Relaxed point defects in YMoN3 (C2/c)

Each is one defect in a periodic cell, named by the atoms that it adds and removes. Nearby atoms may have rearranged, and its site needn't be the most stable one. Unless it was free, the lattice is the bulk crystal's, which may come from another functional.

Hf in place of one Mo atom (HfMo15N48Y16, charge -1, atomic moments summing to 0.7 μB), loosely relaxed in r2SCAN:
80
Lattice="-10.9265 0 -0.0175 -2.2058 9.3969 5.7953 2.2058 9.3969 -5.7953" pbc="T T T"
N -4.871 9.321 -5.566
N -7.807 8.367 -4.971
Mo -1.465 8.503 -4.473
Y 1.638 10.179 -4.417
Mo -6.105 8.531 -4.302
Y -3.814 11.295 -4.326
N -5.516 6.961 -3.778
N 0.252 8.282 -3.829
N 0.024 11.67 -3.811
N -2.64 9.414 -3.247
N -5.97 9.464 -2.669
N -0.616 4.682 -2.578
N -0.61 14.082 -2.57
N -8.646 7.131 -2.097
N -8.911 10.42 -2.091
N -3.516 5.765 -1.986
N -3.185 11.823 -1.961
N -3.508 15.196 -1.973
Mo -2.526 10.253 -1.566
Y -10.271 2.855 -1.541
Mo -8.11 5.554 -1.49
Y -10.338 8.552 -1.52
Y -10.255 12.267 -1.509
Mo -8.135 14.996 -1.454
Y -4.937 3.896 -1.424
Y -4.991 7.512 -1.428
Mo -7.211 10.244 -1.413
Y -4.889 13.271 -1.428
Mo -1.793 5.577 -1.337
Mo -1.792 14.984 -1.336
N -6.609 2.423 -0.874
N -1.117 7.139 -0.916
N -0.804 10.456 -0.934
N -6.611 11.811 -0.891
N -6.379 15.09 -0.858
N -1.083 16.534 -0.91
N -6.375 5.71 -0.836
N -3.754 9.371 -0.35
N -9.356 4.864 -0.271
N -9.388 14.286 -0.141
N -7.087 9.296 0.215
N -1.672 4.729 0.337
N -1.713 14.13 0.332
N -9.768 2.124 0.706
N -10.021 8.364 0.83
N -9.756 11.675 0.803
N -4.569 3.631 0.879
N -4.34 6.965 0.892
N -4.628 13.01 0.922
N -4.382 16.351 0.892
Mo -3.663 8.527 1.318
Y -11.42 6.566 1.438
Y -11.444 10.221 1.371
Mo -9.213 13.236 1.414
Y -11.374 15.934 1.402
Hf -9.162 3.866 1.484
Y -6.021 5.491 1.49
Mo -8.316 8.517 1.492
Y -6.098 11.258 1.457
Y -6.037 14.897 1.47
Mo -2.872 3.833 1.554
Mo -2.908 13.224 1.553
N -7.741 6.942 2.024
N -1.944 8.342 1.977
N -2.198 11.669 1.959
N -7.49 13.072 2.039
N -7.317 3.66 2.101
N -4.889 9.409 2.531
N -10.463 13.929 2.705
N -10.582 4.592 2.816
N -8.181 9.474 3.115
N -10.849 7.185 3.744
N -11.107 10.433 3.705
N -5.502 11.809 3.774
Mo -4.795 10.257 4.203
Y -12.561 8.599 4.28
Y -7.213 7.511 4.371
Mo -9.41 10.255 4.391
N -3.081 10.481 4.83
N -5.975 9.356 5.448

Hf in place of one Mo atom (HfMo15N48Y16, charge +1, atomic moments summing to 0.7 μB), loosely relaxed in r2SCAN:
80
Lattice="-10.9265 0 -0.0175 -2.2058 9.3969 5.7953 2.2058 9.3969 -5.7953" pbc="T T T"
N -4.972 9.337 -5.5
N -7.907 8.409 -4.875
Mo -1.56 8.516 -4.408
Y -3.738 11.214 -4.413
Y 1.499 10.108 -4.26
Mo -6.173 8.493 -4.242
N -5.858 12.222 -3.871
N -5.553 6.903 -3.833
N 0.166 8.33 -3.76
N -0.039 11.669 -3.721
N -2.772 9.28 -3.123
N -0.536 4.878 -2.776
N -6.063 9.31 -2.557
N -3.491 5.714 -2.111
N -3.153 11.828 -2.056
N -8.732 7.093 -2.044
N -8.981 10.425 -2.032
N -3.47 15.154 -2.029
Y 0.469 2.957 -1.583
Mo -8.048 5.524 -1.59
Mo -8.178 15.023 -1.556
Y -4.929 3.877 -1.517
Mo -1.782 5.585 -1.457
Y -4.871 7.502 -1.482
Mo -2.61 10.258 -1.505
Y 0.51 12.227 -1.454
Y -4.899 13.175 -1.464
Y 0.5 8.507 -1.406
Mo -1.743 15.015 -1.425
Mo -7.28 10.177 -1.345
N -6.485 2.301 -0.955
N -6.375 15.067 -1.039
N -6.325 5.717 -0.887
N -1.27 7.157 -0.852
N -0.892 10.411 -0.857
N -6.572 11.709 -0.863
N -1.168 16.58 -0.87
N -9.278 4.614 -0.451
N -9.345 14.137 -0.295
N -3.901 9.588 -0.217
N -1.616 4.575 0.12
N -1.604 14.019 0.171
N -7.246 9.266 0.314
N -4.483 3.63 0.768
N -4.176 7.018 0.806
N -9.784 11.633 0.827
N -4.589 13.047 0.825
N -4.395 16.369 0.817
N -10.161 8.257 0.914
Mo -9.163 13.199 1.318
Mo -2.81 3.818 1.436
Y -5.751 5.533 1.44
Mo -3.733 8.627 1.386
Y -6.018 11.209 1.423
Mo -2.866 13.284 1.427
Y -6.069 14.881 1.359
Hf -8.909 4.745 1.499
Y -0.957 6.594 1.541
Mo -8.446 8.345 1.499
Y -11.478 10.259 1.466
Y -0.566 15.923 1.456
N -7.857 6.648 1.824
N -7.104 3.789 1.906
N -2.228 11.745 2.007
N -7.438 13.012 1.951
N -2.052 8.535 2.085
N -10.623 4.814 2.585
N -10.381 14.023 2.564
N -4.976 9.316 2.693
N -2.784 4.92 2.978
N -8.321 9.194 3.162
N -5.424 11.821 3.747
N -10.996 7.226 3.843
N -11.181 10.532 3.82
Y -7.117 7.46 4.344
Mo -4.809 10.291 4.314
Y -1.696 8.681 4.414
Mo -9.463 10.187 4.421
N -3.092 10.561 5.017
N -6.045 9.518 5.597

Hf in place of one Mo atom (HfMo15N48Y16, charge +3, atomic moments summing to 0.7 μB), loosely relaxed in r2SCAN:
80
Lattice="-10.9265 0 -0.0175 -2.2058 9.3969 5.7953 2.2058 9.3969 -5.7953" pbc="T T T"
N -4.904 9.305 -5.494
N -7.9 8.446 -4.885
Y -3.396 11.01 -4.542
Mo -1.529 8.412 -4.373
Mo -6.166 8.514 -4.249
Y 1.463 10.097 -4.245
N -5.567 6.921 -3.809
N 0.196 8.273 -3.739
N -0.144 11.637 -3.72
N -2.731 9.14 -3.062
N -0.522 4.883 -2.75
N -6.066 9.365 -2.582
N -3.191 11.749 -2.18
N -3.492 5.731 -2.108
N -8.679 7.147 -2.05
N -3.469 15.095 -2.057
N -8.992 10.457 -2.038
Mo -8.028 5.567 -1.612
Mo -8.176 15.026 -1.565
Y 0.456 2.973 -1.536
Y -4.952 3.904 -1.529
Y -4.856 7.534 -1.495
Mo -2.636 10.224 -1.496
Mo -1.786 5.575 -1.449
Y 0.497 8.494 -1.383
Mo -7.287 10.215 -1.358
Y 0.452 12.204 -1.431
Mo -1.73 14.998 -1.434
Y -4.8 13.196 -1.345
N -6.379 15.071 -1.046
N -6.437 2.271 -0.936
N -6.551 11.753 -0.928
N -1.177 16.564 -0.874
N -6.32 5.727 -0.85
N -1.264 7.129 -0.809
N -0.931 10.402 -0.83
N -9.289 4.697 -0.468
N -9.345 14.111 -0.335
N -3.934 9.632 -0.183
N -3.879 0.157 -0.087
N -1.66 4.526 0.117
N -1.614 13.978 0.141
N -7.261 9.337 0.326
N -4.577 3.669 0.809
N -4.121 7.034 0.812
N -9.792 11.634 0.833
N -4.329 16.282 0.777
N -10.129 8.238 0.943
N -4.578 13.032 0.865
Mo -9.156 13.204 1.301
N -8.243 2.737 1.381
Mo -2.854 3.803 1.436
Hf -8.934 4.981 1.449
Y -5.673 5.63 1.411
Mo -3.748 8.664 1.42
Y -6.031 11.217 1.433
Y -6.076 14.899 1.372
Y -11.447 15.929 1.417
Mo -8.422 8.37 1.501
Y -11.474 10.27 1.494
Mo -2.844 13.284 1.461
Y -1.07 6.582 1.557
N -7.762 6.669 1.859
N -7.436 13.023 1.942
N -7.429 3.417 1.954
N -2.066 8.571 2.103
N -2.212 11.754 2.051
N -10.592 4.867 2.516
N -10.345 14.064 2.547
N -5 9.297 2.735
N -2.764 4.933 2.95
N -8.327 9.202 3.158
N -5.46 11.808 3.781
N -11.021 7.221 3.882
N -11.178 10.543 3.872
Y -7.108 7.442 4.323
Y -1.717 8.714 4.431
Mo -9.46 10.175 4.441
Mo -4.851 10.291 4.361
N -3.133 10.568 5.041
